Relaxed structures from a DFT study of Ru substituting for Al at the Σ7 (321)[-111] symmetric tilt grain boundary in CsCl-type RuAl

They can include metastable forms and reference structures, such as a clean host or a free molecule. Learned potentials proposed many of the starting structures, and made any amorphous part.

A periodic cell (Al89Ru91, net moment 2 μB), relaxed in r2SCAN with the first 24 atoms held:
180
Lattice="8.6113 -6.4441 0 6.889 6.4441 0 0 0 24.3946" pbc="T T T"
Ru 3.424 -1.049 1.202
Ru 8.591 -1.049 1.202
Ru 13.757 -1.049 1.202
Al 6.037 -1.088 1.291
Al 11.203 -1.088 1.291
Al 7.759 5.356 1.291
Al 5.936 -0.895 22.916
Al 11.103 -0.895 22.916
Al 7.659 5.549 22.916
Ru 3.324 -0.909 22.984
Ru 8.491 -0.909 22.984
Ru 13.658 -0.909 22.984
Al 4.276 -3.051 24.081
Al 9.443 -3.051 24.081
Al 5.999 3.393 24.081
Ru 6.864 -3.088 24.207
Ru 12.03 -3.088 24.207
Ru 8.586 3.356 24.207
Al 7.646 -5.486 24.324
Al 4.201 0.958 24.324
Al 9.368 0.958 24.324
Ru 1.652 1.001 24.379
Ru 6.818 1.001 24.379
Ru 11.985 1.001 24.379
Ru 8.749 -5.126 2.075
Ru 5.305 1.318 2.075
Ru 10.472 1.319 2.075
Al 2.754 1.313 2.182
Al 7.921 1.312 2.183
Al 13.088 1.313 2.183
Ru 5.084 -2.874 2.709
Ru 10.25 -2.875 2.707
Ru 6.806 3.569 2.707
Al 7.672 -2.844 2.764
Al 4.227 3.6 2.761
Al 9.395 3.6 2.762
Ru 1.723 -0.537 3.621
Al 4.319 -0.538 3.633
Ru 6.891 -0.538 3.623
Al 9.485 -0.538 3.634
Ru 12.056 -0.537 3.621
Al 14.651 -0.538 3.631
Ru 6.938 -4.653 4.462
Al 9.529 -4.663 4.486
Ru 3.494 1.791 4.461
Al 6.084 1.779 4.485
Ru 8.662 1.791 4.462
Al 11.252 1.779 4.488
Ru 3.43 -2.372 5.179
Al 5.997 -2.38 5.165
Ru 8.596 -2.371 5.18
Al 11.162 -2.379 5.159
Ru 5.152 4.071 5.176
Al 7.718 4.064 5.158
Al 2.592 -0.066 6.011
Ru 5.175 -0.067 6.013
Al 7.759 -0.066 6.015
Ru 10.342 -0.066 6.015
Al 12.925 -0.065 6.011
Ru 6.898 6.378 6.007
Ru 6.922 2.244 6.849
Al 7.797 -4.197 6.861
Ru 10.367 -4.199 6.852
Al 4.351 2.244 6.857
Al 9.521 2.245 6.863
Ru 12.089 2.243 6.854
Al 4.288 -1.903 7.562
Ru 6.879 -1.916 7.577
Al 9.451 -1.901 7.564
Ru 12.04 -1.917 7.567
Al 6.007 4.544 7.553
Ru 8.598 4.524 7.568
Al 0.854 0.382 8.383
Ru 3.447 0.4 8.402
Al 6.021 0.384 8.395
Ru 8.614 0.405 8.407
Al 11.189 0.385 8.398
Ru 13.784 0.403 8.4
Al 6.13 -3.708 9.251
Ru 8.698 -3.717 9.291
Al 11.291 -3.707 9.252
Ru 5.248 2.736 9.269
Al 7.844 2.732 9.251
Ru 10.421 2.73 9.29
Al 2.471 -1.463 9.889
Al 7.646 -1.459 9.912
Al 12.807 -1.45 9.891
Ru 5.089 -1.478 9.984
Ru 10.252 -1.474 9.981
Ru 6.811 4.971 9.968
Al 7.778 -5.503 10.72
Al 4.343 0.949 10.706
Al 9.508 0.947 10.72
Ru 1.764 0.949 10.774
Ru 6.939 0.953 10.778
Ru 12.113 0.973 10.79
Ru 3.425 3.106 11.944
Al 6.016 3.079 11.944
Al 9.461 -3.33 11.986
Al 11.186 3.112 12.018
Ru 6.881 -3.325 12.06
Ru 13.79 -0.959 12.141
Ru 3.45 -0.934 12.118
Al 6.054 -0.914 12.144
Al 11.239 -0.917 12.123
Ru 8.587 3.076 12.081
Al 7.794 5.497 12.123
Ru 8.618 -0.92 12.155
Ru 6.971 1.049 13.434
Ru 12.123 1.046 13.403
Ru 1.79 1.059 13.376
Ru 4.428 1.114 13.398
Al 7.779 -5.411 13.493
Al 9.562 1.047 13.499
Ru 5.063 -1.372 14.313
Ru 10.237 -1.361 14.281
Al 2.445 -1.346 14.329
Ru 6.763 5.044 14.282
Al 7.623 -1.362 14.36
Al 12.78 -1.31 14.37
Ru 8.717 -3.606 14.901
Ru 10.45 2.872 14.915
Al 6.146 -3.634 14.973
Al 11.304 -3.599 14.953
Al 7.889 2.823 14.988
Ru 5.301 2.887 14.972
Ru 3.482 0.537 15.744
Al 0.864 0.511 15.811
Al 6.046 0.506 15.835
Ru 8.628 0.516 15.81
Al 11.201 0.52 15.83
Ru 13.794 0.524 15.828
Ru 8.594 4.668 16.645
Al 4.265 -1.778 16.703
Ru 6.858 -1.8 16.652
Al 9.438 -1.791 16.683
Ru 12.036 -1.796 16.659
Al 6.006 4.694 16.727
Al 7.786 -4.066 17.364
Ru 10.357 -4.09 17.361
Al 4.33 2.374 17.381
Ru 6.897 2.372 17.372
Al 9.499 2.378 17.361
Ru 12.07 2.369 17.379
Ru 8.609 -6.359 18.218
Al 2.575 0.068 18.218
Ru 5.146 0.077 18.203
Al 7.74 0.068 18.21
Ru 10.323 0.071 18.208
Al 12.909 0.072 18.215
Al 5.973 -2.233 19.049
Ru 8.572 -2.236 19.046
Al 11.139 -2.242 19.044
Al 7.699 4.209 19.043
Ru 3.402 -2.236 19.053
Ru 5.125 4.212 19.063
Ru 6.887 -4.512 19.773
Al 9.48 -4.519 19.766
Ru 3.442 1.931 19.776
Al 6.032 1.917 19.762
Ru 8.607 1.929 19.768
Al 11.198 1.919 19.764
Ru 1.689 -0.384 20.597
Al 4.281 -0.367 20.594
Ru 6.853 -0.385 20.592
Al 9.445 -0.368 20.594
Ru 12.021 -0.386 20.596
Al 14.615 -0.363 20.597
Al 7.634 -2.707 21.449
Ru 5.064 -2.697 21.474
Ru 10.232 -2.695 21.473
Al 4.188 3.734 21.457
Ru 6.786 3.748 21.471
Al 9.355 3.734 21.451
Al 2.633 1.488 22.097
Al 7.8 1.486 22.094
Al 12.967 1.488 22.096
Ru 8.643 -4.945 22.178
Ru 5.199 1.498 22.179
Ru 10.365 1.496 22.177

A periodic cell (Al89Ru91, net moment 2.6 μB), relaxed in r2SCAN with the first 24 atoms held:
180
Lattice="8.6113 -6.4441 0 6.889 6.4441 0 0 0 24.3946" pbc="T T T"
Ru 3.424 -1.049 1.202
Ru 8.591 -1.049 1.202
Ru 13.757 -1.049 1.202
Al 6.037 -1.088 1.291
Al 11.203 -1.088 1.291
Al 7.759 5.356 1.291
Al 5.936 -0.895 22.916
Al 11.103 -0.895 22.916
Al 7.659 5.549 22.916
Ru 3.324 -0.909 22.984
Ru 8.491 -0.909 22.984
Ru 13.658 -0.909 22.984
Al 4.276 -3.051 24.081
Al 9.443 -3.051 24.081
Al 5.999 3.393 24.081
Ru 6.864 -3.088 24.207
Ru 12.03 -3.088 24.207
Ru 8.586 3.356 24.207
Al 7.646 -5.486 24.324
Al 4.201 0.958 24.324
Al 9.368 0.958 24.324
Ru 1.652 1.001 24.379
Ru 6.818 1.001 24.379
Ru 11.985 1.001 24.379
Ru 8.754 -5.124 2.074
Ru 5.31 1.32 2.073
Ru 10.476 1.32 2.074
Al 2.76 1.316 2.181
Al 7.926 1.315 2.182
Al 13.093 1.316 2.181
Ru 5.09 -2.873 2.708
Ru 10.257 -2.873 2.707
Ru 6.812 3.571 2.707
Al 7.678 -2.842 2.761
Al 4.234 3.602 2.76
Al 9.401 3.602 2.761
Ru 1.732 -0.535 3.619
Al 4.327 -0.535 3.633
Ru 6.898 -0.535 3.621
Al 9.493 -0.535 3.633
Ru 12.066 -0.534 3.62
Al 14.66 -0.535 3.632
Al 9.541 -4.661 4.483
Ru 6.95 -4.649 4.46
Ru 3.506 1.795 4.459
Al 6.096 1.782 4.484
Ru 8.673 1.795 4.46
Al 11.263 1.783 4.484
Ru 3.442 -2.369 5.177
Al 6.009 -2.375 5.163
Ru 8.607 -2.369 5.177
Al 11.174 -2.375 5.157
Ru 5.163 4.075 5.175
Al 7.729 4.069 5.159
Al 2.609 -0.06 6.008
Ru 5.193 -0.062 6.013
Al 7.775 -0.062 6.011
Ru 10.359 -0.06 6.01
Al 12.943 -0.06 6.011
Ru 6.915 6.383 6.008
Ru 10.383 -4.196 6.848
Ru 6.938 2.248 6.848
Ru 12.104 2.248 6.849
Al 7.812 -4.194 6.858
Al 4.37 2.249 6.858
Al 9.535 2.25 6.859
Al 4.306 -1.9 7.558
Ru 6.897 -1.911 7.575
Al 9.472 -1.894 7.552
Ru 12.059 -1.912 7.56
Al 6.027 4.548 7.552
Ru 8.618 4.535 7.565
Al 0.879 0.391 8.393
Ru 3.475 0.404 8.398
Al 6.051 0.39 8.399
Ru 8.639 0.408 8.401
Al 11.212 0.391 8.396
Ru 13.807 0.408 8.403
Al 6.146 -3.704 9.247
Al 11.32 -3.71 9.24
Al 7.874 2.735 9.243
Ru 8.723 -3.701 9.273
Ru 5.282 2.733 9.279
Ru 10.435 2.736 9.283
Al 2.496 -1.454 9.891
Al 12.824 -1.462 9.872
Al 7.672 -1.447 9.908
Ru 5.114 -1.47 9.972
Ru 10.275 -1.476 9.971
Ru 6.827 4.968 9.97
Al 7.829 -5.464 10.71
Al 4.38 0.944 10.711
Al 9.536 0.941 10.715
Ru 1.814 0.966 10.783
Ru 6.978 0.976 10.799
Ru 12.14 0.967 10.787
Al 11.195 3.105 11.949
Al 9.479 -3.346 11.983
Ru 3.454 3.093 12.012
Al 6.033 3.127 12.016
Ru 6.884 -3.326 12.059
Ru 3.465 -0.941 12.133
Al 6.088 -0.914 12.121
Al 11.245 -0.93 12.119
Ru 13.781 -0.904 12.086
Ru 8.603 3.132 12.065
Al 7.788 5.536 12.117
Ru 8.648 -0.938 12.169
Ru 1.766 1.047 13.403
Ru 6.907 1.059 13.428
Ru 12.102 1.074 13.404
Al 7.782 -5.413 13.489
Al 4.32 1.041 13.49
Al 9.473 1.076 13.482
Ru 5.043 -1.366 14.268
Ru 10.215 -1.355 14.287
Ru 12.777 -1.394 14.294
Ru 6.815 5.075 14.278
Al 2.459 -1.333 14.359
Al 7.572 -1.34 14.356
Ru 8.685 -3.585 14.911
Ru 5.237 2.836 14.934
Ru 10.42 2.849 14.913
Al 6.114 -3.614 14.971
Al 11.27 -3.619 14.953
Al 7.838 2.834 14.973
Al 0.841 0.516 15.822
Ru 3.442 0.531 15.82
Al 6.013 0.482 15.842
Ru 8.61 0.515 15.809
Al 11.172 0.524 15.825
Ru 13.745 0.488 15.795
Al 4.252 -1.784 16.683
Ru 6.84 -1.804 16.659
Al 9.401 -1.786 16.694
Ru 11.998 -1.798 16.691
Al 5.984 4.656 16.673
Ru 8.572 4.651 16.653
Al 7.775 -4.064 17.372
Ru 10.342 -4.064 17.374
Al 4.321 2.362 17.384
Ru 6.884 2.364 17.367
Al 9.486 2.373 17.364
Ru 12.061 2.362 17.372
Ru 8.579 -6.368 18.196
Al 2.555 0.071 18.208
Ru 5.141 0.065 18.218
Al 7.728 0.07 18.206
Ru 10.315 0.06 18.207
Al 12.896 0.076 18.22
Ru 3.391 -2.237 19.049
Ru 5.109 4.21 19.04
Al 7.685 4.206 19.044
Al 5.959 -2.242 19.053
Ru 8.555 -2.234 19.057
Al 11.117 -2.245 19.086
Ru 6.876 -4.514 19.774
Al 9.464 -4.529 19.761
Ru 3.431 1.924 19.779
Al 6.022 1.919 19.762
Ru 8.598 1.928 19.768
Al 11.188 1.915 19.761
Ru 1.677 -0.385 20.591
Al 4.271 -0.371 20.598
Ru 6.847 -0.386 20.594
Al 9.44 -0.365 20.597
Ru 12.015 -0.384 20.599
Al 14.607 -0.369 20.59
Al 9.348 3.736 21.45
Ru 5.059 -2.698 21.476
Al 7.625 -2.71 21.456
Ru 10.223 -2.7 21.481
Al 4.184 3.735 21.452
Ru 6.779 3.749 21.468
Al 2.627 1.483 22.098
Al 7.795 1.487 22.094
Al 12.962 1.486 22.097
Ru 8.637 -4.949 22.177
Ru 5.194 1.497 22.177
Ru 10.359 1.499 22.178

A periodic cell (Al89Ru91, net moment 2.4 μB), relaxed in r2SCAN with the first 24 atoms held:
180
Lattice="8.6113 -6.4441 0 6.889 6.4441 0 0 0 24.3946" pbc="T T T"
Ru 3.424 -1.049 1.202
Ru 8.591 -1.049 1.202
Ru 13.757 -1.049 1.202
Al 6.037 -1.088 1.291
Al 11.203 -1.088 1.291
Al 7.759 5.356 1.291
Al 5.936 -0.895 22.916
Al 11.103 -0.895 22.916
Al 7.659 5.549 22.916
Ru 3.324 -0.909 22.984
Ru 8.491 -0.909 22.984
Ru 13.658 -0.909 22.984
Al 4.276 -3.051 24.081
Al 9.443 -3.051 24.081
Al 5.999 3.393 24.081
Ru 6.864 -3.088 24.207
Ru 12.03 -3.088 24.207
Ru 8.586 3.356 24.207
Al 7.646 -5.486 24.324
Al 4.201 0.958 24.324
Al 9.368 0.958 24.324
Ru 1.652 1.001 24.379
Ru 6.818 1.001 24.379
Ru 11.985 1.001 24.379
Ru 8.754 -5.135 2.076
Ru 5.309 1.31 2.076
Ru 10.476 1.309 2.077
Al 2.759 1.304 2.184
Al 7.925 1.305 2.184
Al 13.092 1.305 2.184
Ru 5.094 -2.883 2.706
Ru 10.26 -2.884 2.704
Ru 6.815 3.561 2.705
Al 7.682 -2.851 2.759
Al 4.237 3.593 2.759
Al 9.404 3.593 2.759
Al 4.328 -0.55 3.633
Al 9.495 -0.55 3.633
Ru 1.734 -0.549 3.622
Ru 6.9 -0.549 3.622
Ru 12.067 -0.547 3.621
Al 14.661 -0.55 3.632
Ru 6.953 -4.665 4.461
Al 9.544 -4.677 4.485
Ru 3.509 1.778 4.46
Al 6.099 1.766 4.485
Ru 8.676 1.778 4.46
Al 11.266 1.767 4.486
Ru 3.445 -2.386 5.179
Al 6.012 -2.394 5.163
Ru 8.611 -2.386 5.177
Al 11.178 -2.394 5.158
Ru 5.167 4.058 5.176
Al 7.734 4.05 5.16
Al 2.61 -0.082 6.011
Ru 5.194 -0.083 6.012
Al 7.776 -0.083 6.011
Ru 10.36 -0.082 6.011
Al 12.942 -0.082 6.009
Ru 6.916 6.362 6.009
Ru 10.386 -4.217 6.85
Ru 6.943 2.225 6.849
Al 7.817 -4.213 6.859
Al 4.371 2.227 6.855
Al 9.539 2.228 6.858
Ru 12.109 2.225 6.853
Al 4.309 -1.923 7.564
Ru 6.898 -1.936 7.577
Al 9.473 -1.923 7.56
Ru 12.062 -1.936 7.568
Al 6.028 4.52 7.555
Ru 8.62 4.508 7.571
Al 0.885 0.365 8.39
Ru 3.477 0.379 8.397
Al 6.051 0.363 8.396
Ru 8.644 0.38 8.398
Al 11.215 0.361 8.395
Ru 13.81 0.382 8.394
Al 11.315 -3.737 9.248
Al 7.871 2.71 9.249
Al 6.147 -3.731 9.253
Ru 8.718 -3.742 9.283
Ru 5.273 2.7 9.272
Ru 10.44 2.702 9.279
Al 2.518 -1.48 9.898
Al 7.686 -1.481 9.908
Al 12.852 -1.483 9.89
Ru 5.123 -1.496 9.983
Ru 10.285 -1.503 9.977
Ru 6.844 4.949 9.963
Al 7.812 -5.536 10.714
Al 4.372 0.911 10.712
Al 9.544 0.907 10.713
Ru 1.802 0.924 10.782
Ru 6.988 0.926 10.782
Ru 12.149 0.928 10.78
Al 6.051 3.065 11.91
Al 11.213 3.067 11.935
Ru 6.899 -3.35 12.05
Al 9.482 -3.376 11.967
Ru 3.461 3.079 12.001
Ru 8.626 3.101 12.016
Al 11.281 -0.956 12.116
Al 6.116 -0.942 12.127
Al 7.816 5.481 12.11
Ru 3.489 -0.973 12.171
Ru 8.675 -0.963 12.187
Ru 13.816 -0.987 12.16
Ru 1.78 1.034 13.395
Ru 12.078 1.033 13.398
Ru 6.917 1.058 13.412
Al 7.757 -5.392 13.482
Al 4.334 1.086 13.482
Al 9.476 1.101 13.475
Ru 5.017 -1.316 14.275
Ru 10.196 -1.318 14.271
Ru 6.753 5.082 14.264
Al 2.411 -1.329 14.371
Al 7.572 -1.328 14.369
Al 12.751 -1.306 14.378
Ru 8.648 -3.589 14.899
Ru 11.251 -3.554 14.908
Ru 5.235 2.885 14.932
Ru 10.403 2.874 14.912
Al 6.065 -3.603 14.957
Al 7.842 2.837 14.976
Al 0.833 0.527 15.812
Ru 3.439 0.539 15.816
Al 6.02 0.531 15.831
Ru 8.608 0.533 15.816
Ru 13.763 0.543 15.82
Al 11.175 0.553 15.828
Ru 6.831 -1.79 16.65
Al 4.247 -1.79 16.691
Al 9.403 -1.777 16.674
Ru 12.009 -1.753 16.686
Al 5.979 4.693 16.694
Ru 8.563 4.666 16.659
Ru 10.345 -4.057 17.328
Al 7.762 -4.056 17.362
Al 4.316 2.396 17.37
Ru 6.878 2.386 17.372
Al 9.48 2.386 17.365
Ru 12.049 2.38 17.384
Ru 8.599 -6.346 18.211
Al 2.559 0.084 18.208
Ru 5.133 0.082 18.2
Al 7.719 0.08 18.207
Ru 10.313 0.077 18.204
Al 12.91 0.108 18.231
Al 5.958 -2.222 19.048
Ru 8.56 -2.23 19.043
Ru 5.11 4.228 19.047
Al 7.678 4.219 19.048
Ru 3.386 -2.225 19.054
Al 11.123 -2.23 19.056
Ru 6.875 -4.494 19.778
Al 9.46 -4.515 19.778
Ru 3.42 1.939 19.767
Al 6.015 1.926 19.764
Ru 8.593 1.938 19.769
Al 11.182 1.925 19.766
Ru 1.68 -0.378 20.595
Al 4.271 -0.356 20.592
Ru 6.845 -0.378 20.592
Al 9.437 -0.359 20.59
Ru 12.012 -0.376 20.599
Al 14.606 -0.354 20.594
Al 4.182 3.74 21.446
Ru 5.055 -2.69 21.471
Al 7.628 -2.701 21.453
Ru 10.224 -2.688 21.471
Al 9.346 3.739 21.452
Ru 6.776 3.755 21.469
Al 2.627 1.493 22.096
Al 7.79 1.492 22.095
Al 12.96 1.493 22.098
Ru 8.636 -4.942 22.182
Ru 5.188 1.502 22.177
Ru 10.356 1.502 22.178

A slab (Al89Ru91, net moment 9.9 μB), relaxed in r2SCAN with the first 24 atoms held:
180
Lattice="8.6113 -6.4441 0 6.889 6.4441 0 0 0 36.19" pbc="T T F"
Al 6.046 -1.102 15.931
Al 11.212 -1.102 15.931
Al 7.768 5.342 15.931
Ru 3.434 -1.059 16.024
Ru 8.601 -1.059 16.024
Ru 13.768 -1.059 16.024
Ru 1.659 0.991 17.229
Ru 6.826 0.991 17.229
Ru 11.992 0.991 17.229
Al 7.652 -5.491 17.29
Al 4.207 0.953 17.29
Al 9.374 0.953 17.29
Ru 6.867 -3.093 17.421
Ru 12.033 -3.093 17.421
Ru 8.589 3.351 17.421
Al 4.282 -3.061 17.555
Al 9.449 -3.061 17.555
Al 6.005 3.383 17.555
Ru 3.332 -0.911 18.633
Ru 8.499 -0.911 18.633
Ru 13.665 -0.911 18.633
Al 5.945 -0.894 18.704
Al 11.111 -0.894 18.704
Al 7.667 5.55 18.704
Al 7.661 -5.684 6.517
Ru 1.635 0.76 6.546
Al 4.176 0.815 6.484
Al 9.336 0.807 6.502
Ru 11.944 0.693 6.581
Ru 6.774 0.812 6.595
Ru 5.236 -1.413 7.236
Al 13.012 -1.571 7.26
Al 2.669 -1.507 7.264
Al 7.829 -1.481 7.291
Ru 10.435 -1.453 7.254
Ru 6.947 4.967 7.252
Ru 8.726 -3.778 7.903
Ru 11.352 -3.77 7.86
Ru 5.34 2.615 7.91
Ru 10.489 2.636 7.874
Al 6.135 -3.747 7.977
Al 7.923 2.697 8.008
Ru 13.788 0.356 8.841
Al 0.881 0.333 8.863
Ru 3.487 0.344 8.853
Al 6.068 0.31 8.919
Ru 8.642 0.369 8.852
Al 11.213 0.352 8.918
Al 4.363 -1.971 9.619
Ru 6.947 -1.963 9.629
Al 9.512 -1.928 9.62
Ru 12.109 -1.946 9.63
Al 6.082 4.508 9.633
Ru 8.677 4.505 9.62
Ru 10.435 -4.214 10.296
Al 9.571 2.222 10.35
Al 7.84 -4.236 10.353
Al 4.404 2.215 10.358
Ru 6.97 2.216 10.377
Ru 12.144 2.213 10.385
Al 2.617 -0.101 11.217
Ru 5.194 -0.106 11.214
Al 7.784 -0.113 11.227
Ru 10.375 -0.103 11.216
Al 12.966 -0.095 11.232
Ru 6.937 6.358 11.202
Ru 3.469 -2.4 12.02
Ru 8.646 -2.413 12.012
Al 11.207 -2.402 12.045
Ru 5.187 4.049 12.011
Al 7.761 4.049 12.042
Al 6.043 -2.398 12.054
Al 9.55 -4.686 12.737
Ru 3.504 1.766 12.743
Al 6.104 1.759 12.739
Ru 8.682 1.765 12.748
Al 11.272 1.762 12.739
Ru 6.961 -4.676 12.757
Ru 1.738 -0.559 13.599
Al 4.333 -0.568 13.59
Ru 6.906 -0.562 13.601
Al 9.499 -0.572 13.586
Ru 12.071 -0.559 13.604
Al 14.669 -0.567 13.582
Al 7.702 -2.863 14.447
Al 4.257 3.581 14.439
Al 9.422 3.581 14.443
Ru 5.107 -2.896 14.518
Ru 10.276 -2.896 14.512
Ru 6.829 3.551 14.511
Al 2.776 1.296 15.03
Al 7.94 1.297 15.03
Al 13.109 1.296 15.034
Ru 8.77 -5.151 15.143
Ru 5.319 1.296 15.141
Ru 10.489 1.293 15.143
Ru 8.64 -4.949 19.433
Ru 5.195 1.496 19.433
Ru 10.362 1.495 19.433
Al 2.627 1.492 19.509
Al 7.794 1.492 19.509
Al 12.961 1.492 19.509
Ru 5.068 -2.689 20.148
Ru 10.235 -2.69 20.148
Ru 6.79 3.755 20.148
Al 7.638 -2.707 20.17
Al 4.193 3.738 20.17
Al 9.36 3.737 20.169
Ru 1.688 -0.379 21.029
Al 4.283 -0.358 21.029
Ru 6.855 -0.379 21.029
Al 9.449 -0.359 21.029
Ru 12.022 -0.378 21.029
Al 14.616 -0.358 21.029
Ru 6.865 -4.51 21.832
Al 9.451 -4.52 21.842
Ru 3.421 1.934 21.832
Al 6.006 1.924 21.842
Ru 8.587 1.934 21.832
Al 11.173 1.924 21.842
Ru 3.392 -2.215 22.573
Al 5.965 -2.223 22.574
Ru 8.559 -2.215 22.574
Al 11.131 -2.223 22.574
Ru 5.115 4.229 22.574
Al 7.687 4.221 22.574
Ru 8.58 -6.359 23.431
Al 2.556 0.084 23.42
Ru 5.136 0.085 23.431
Al 7.723 0.084 23.42
Ru 10.303 0.086 23.431
Al 12.89 0.084 23.42
Al 7.729 -4.051 24.211
Ru 10.307 -4.064 24.221
Al 4.284 2.393 24.211
Ru 6.862 2.38 24.221
Al 9.451 2.393 24.211
Ru 12.029 2.38 24.221
Al 4.249 -1.766 24.972
Ru 6.83 -1.765 24.973
Al 9.415 -1.766 24.972
Ru 11.997 -1.765 24.973
Al 5.971 4.678 24.972
Ru 8.552 4.679 24.973
Al 0.864 0.548 25.844
Ru 3.436 0.548 25.814
Al 6.031 0.548 25.844
Ru 8.603 0.548 25.814
Al 11.198 0.548 25.844
Ru 13.77 0.548 25.814
Al 6.012 -3.605 26.61
Ru 8.6 -3.61 26.594
Al 11.179 -3.605 26.61
Ru 5.156 2.834 26.594
Al 7.735 2.84 26.61
Ru 10.322 2.834 26.594
Al 2.517 -1.329 27.286
Al 7.684 -1.329 27.286
Al 12.85 -1.329 27.286
Ru 5.103 -1.295 27.356
Ru 10.27 -1.295 27.356
Ru 6.826 5.149 27.356
Al 7.804 -5.404 28.2
Al 4.359 1.04 28.2
Al 9.526 1.04 28.2
Ru 1.801 0.968 28.323
Ru 6.968 0.968 28.323
Ru 12.135 0.968 28.323
Al 4.336 -3.182 28.936
Al 9.503 -3.182 28.936
Al 6.058 3.263 28.936
Ru 6.902 -3.088 28.988
Ru 12.069 -3.088 28.988
Ru 8.625 3.357 28.988
Ru 3.261 -0.9 29.62
Ru 8.428 -0.9 29.62
Ru 13.595 -0.9 29.62
Al 5.821 -0.876 29.695
Al 10.988 -0.876 29.695
Al 7.544 5.569 29.695
